Relaxed crystal structures

SrBi4Si3O13 (P63), relaxed in r2SCAN:
{"group": "P6_3", "cell": {"a": 9.671, "c": 7.228}, "sites": [["Sr", "2b", "1/3", "2/3", -0.0072], ["Bi", "2b", "1/3", "2/3", 0.4799], ["Bi", "6c", 0.2385, 1.0138, 0.2876], ["Si", "6c", 0.4017, 0.3786, 0.2494], ["O", "6c", 0.3261, 0.4939, 0.2677], ["O", "6c", 0.5952, 0.4773, 0.2405], ["O", "6c", 0.3303, 0.2607, 0.0678], ["O", "6c", 0.3472, 0.2488, 0.4196], ["O", "2a", 0, 0, 0.3472]]}

PbLaBi3Si3O13 (P63), relaxed in r2SCAN:
{"group": "P6_3", "cell": {"a": 9.679, "c": 7.374}, "sites": [["Pb", "2b", "1/3", "2/3", 0.0227], ["La", "2b", "1/3", "2/3", 0.5096], ["Bi", "6c", 0.2362, 0.0076, 0.2959], ["Si", "6c", 0.3998, 0.3759, 0.2476], ["O", "6c", 0.3222, 0.4881, 0.2678], ["O", "6c", 0.5937, 0.4768, 0.2402], ["O", "6c", 0.3416, 0.2633, 0.0637], ["O", "6c", 0.339, 0.2443, 0.4133], ["O", "2a", 0, 0, 0.3496]]}

Pb8NiSi6O21 (R-3c), relaxed in r2SCAN:
{"group": "R-3c", "cell": {"a": 9.749, "c": 38.35}, "sites": [["Ni", "6a", 0, 0, 0.25], ["Pb", "12c", 0, 0, 0.1637], ["Pb", "36f", 0.4141, 0.3142, 0.2932], ["Si", "36f", 0.2658, 0.9315, 0.2841], ["O", "36f", 0.1831, 0.0424, 0.2865], ["O", "36f", 0.1427, 0.7466, 0.2762], ["O", "36f", 0.3751, -0.044, 0.3179], ["O", "18e", 0.3876, 0, 0.25]]}

PbYBi3Si3O13 (P63), relaxed in r2SCAN:
{"group": "P6_3", "cell": {"a": 9.64, "c": 7.187}, "sites": [["Pb", "2b", "1/3", "2/3", 0.0241], ["Y", "2b", "1/3", "2/3", 0.5051], ["Bi", "6c", 0.2397, 0.0145, 0.2808], ["Si", "6c", 0.4029, 0.3773, 0.2489], ["O", "6c", 0.3386, 0.5, 0.283], ["O", "6c", 0.5958, 0.4691, 0.2169], ["O", "6c", 0.3198, 0.2539, 0.0719], ["O", "6c", 0.3495, 0.2477, 0.4213], ["O", "2a", 0, 0, 0.3285]]}

PbLuBi3Si3O13 (P63), relaxed in r2SCAN:
{"group": "P6_3", "cell": {"a": 9.62, "c": 7.144}, "sites": [["Pb", "2b", "1/3", "2/3", 0.0242], ["Lu", "2b", "1/3", "2/3", 0.503], ["Bi", "6c", 0.2401, 0.016, 0.2766], ["Si", "6c", 0.4033, 0.3775, 0.2493], ["O", "6c", 0.343, 0.5035, 0.2872], ["O", "6c", 0.5952, 0.4663, 0.2078], ["O", "6c", 0.3105, 0.2502, 0.0765], ["O", "6c", 0.3534, 0.2491, 0.4238], ["O", "2a", 0, 0, 0.325]]}

Bi4ZnSi3O13 (P63), relaxed in r2SCAN:
{"group": "P6_3", "cell": {"a": 9.538, "c": 6.956}, "sites": [["Bi", "2b", "1/3", "2/3", 0.04], ["Zn", "2b", "1/3", "2/3", 0.5115], ["Bi", "6c", 0.2413, 0.0173, 0.2541], ["Si", "6c", 0.4084, 0.3805, 0.2376], ["O", "6c", 0.3502, 0.5128, 0.2675], ["O", "6c", 0.5992, 0.4662, 0.187], ["O", "6c", 0.2967, 0.2448, 0.0748], ["O", "6c", 0.3668, 0.2594, 0.4236], ["O", "2a", 0, 0, 0.3143]]}

PbDyBi3Si3O13 (P63), relaxed in r2SCAN:
{"group": "P6_3", "cell": {"a": 9.637, "c": 7.183}, "sites": [["Pb", "2b", "1/3", "2/3", 0.0246], ["Dy", "2b", "1/3", "2/3", 0.5053], ["Bi", "6c", 0.2398, 0.0145, 0.2806], ["Si", "6c", 0.4034, 0.3776, 0.2488], ["O", "6c", 0.3394, 0.5005, 0.2833], ["O", "6c", 0.5963, 0.4694, 0.2166], ["O", "6c", 0.3206, 0.2544, 0.0714], ["O", "6c", 0.3496, 0.2477, 0.4212], ["O", "2a", 0, 0, 0.3286]]}

PbDyBi3Si3O13 (P21), relaxed in r2SCAN:
{"group": "P2_1", "cell": {"a": 9.557, "b": 7.094, "c": 9.629, "beta": 119.81}, "sites": [["Pb", "2a", 0.6651, 0.9988, 0.3425], ["Bi", "2a", 0.6632, 0.491, 0.3263], ["Dy", "2a", 0.0037, 0.2576, 0.2462], ["Bi", "2a", 0.2184, 0.2597, 0.9924], ["Bi", "2a", 0.7654, 0.2641, 0.7748], ["Si", "2a", 0.3673, 0.2494, 0.3926], ["Si", "2a", 0.0176, 0.2544, 0.6285], ["Si", "2a", 0.6082, 0.246, 0.9798], ["O", "2a", 0.4867, 0.269, 0.3178], ["O", "2a", 0.8246, 0.275, 0.5103], ["O", "2a", 0.7116, 0.2663, 0.1736], ["O", "2a", 0.4695, 0.2157, 0.5858], ["O", "2a", 0.1061, 0.2342, 0.5221], ["O", "2a", 0.4149, 0.2272, 0.9033], ["O", "2a", 0.2374, 0.0775, 0.3085], ["O", "2a", 0.0672, 0.0727, 0.7494], ["O", "2a", 0.6738, 0.0649, 0.9211], ["O", "2a", 0.2477, 0.4284, 0.3545], ["O", "2a", 0.0841, 0.4326, 0.7555], ["O", "2a", 0.6505, 0.4219, 0.8956], ["O", "2a", -0.0101, 0.288, 0.0089]]}

PbDyBi3Si3O13 (P-3), relaxed in r2SCAN:
{"group": "P-3", "cell": {"a": 9.636, "c": 7.164}, "sites": [["Pb", "2d", "1/3", "2/3", 0.0132], ["Dy", "2d", "1/3", "2/3", 0.4935], ["Bi", "6g", 0.2427, 0.017, 0.2536], ["Si", "6g", 0.4013, 0.3754, 0.2684], ["O", "6g", 0.3352, 0.4986, 0.2713], ["O", "6g", 0.5951, 0.468, 0.2963], ["O", "6g", 0.3458, 0.2583, 0.0837], ["O", "6g", 0.3233, 0.2379, 0.4349], ["O", "2c", 0, 0, 0.254]]}

PbDyBi3Si3O13 (P3), relaxed in r2SCAN:
{"group": "P3", "cell": {"a": 9.64, "c": 7.19}, "sites": [["Pb", "1b", "1/3", "2/3", 0.0218], ["Pb", "1c", "2/3", "1/3", 0.9853], ["Dy", "1b", "1/3", "2/3", 0.5014], ["Dy", "1c", "2/3", "1/3", 0.5038], ["Bi", "3d", 0.2381, 0.0113, 0.2843], ["Bi", "3d", 0.7575, 0.9844, 0.7816], ["Si", "3d", 0.4039, 0.3791, 0.2631], ["Si", "3d", 0.5974, 0.6229, 0.7318], ["O", "3d", 0.3362, 0.5007, 0.2785], ["O", "3d", 0.6652, 0.5012, 0.7297], ["O", "3d", 0.5976, 0.471, 0.2922], ["O", "3d", 0.4036, 0.5302, 0.7102], ["O", "3d", 0.3481, 0.2748, 0.0693], ["O", "3d", 0.6537, 0.7435, 0.9132], ["O", "3d", 0.33, 0.2397, 0.4258], ["O", "3d", 0.6748, 0.7575, 0.5635], ["O", "1a", 0, 0, 0.3239], ["O", "1a", 0, 0, 0.8233]]}
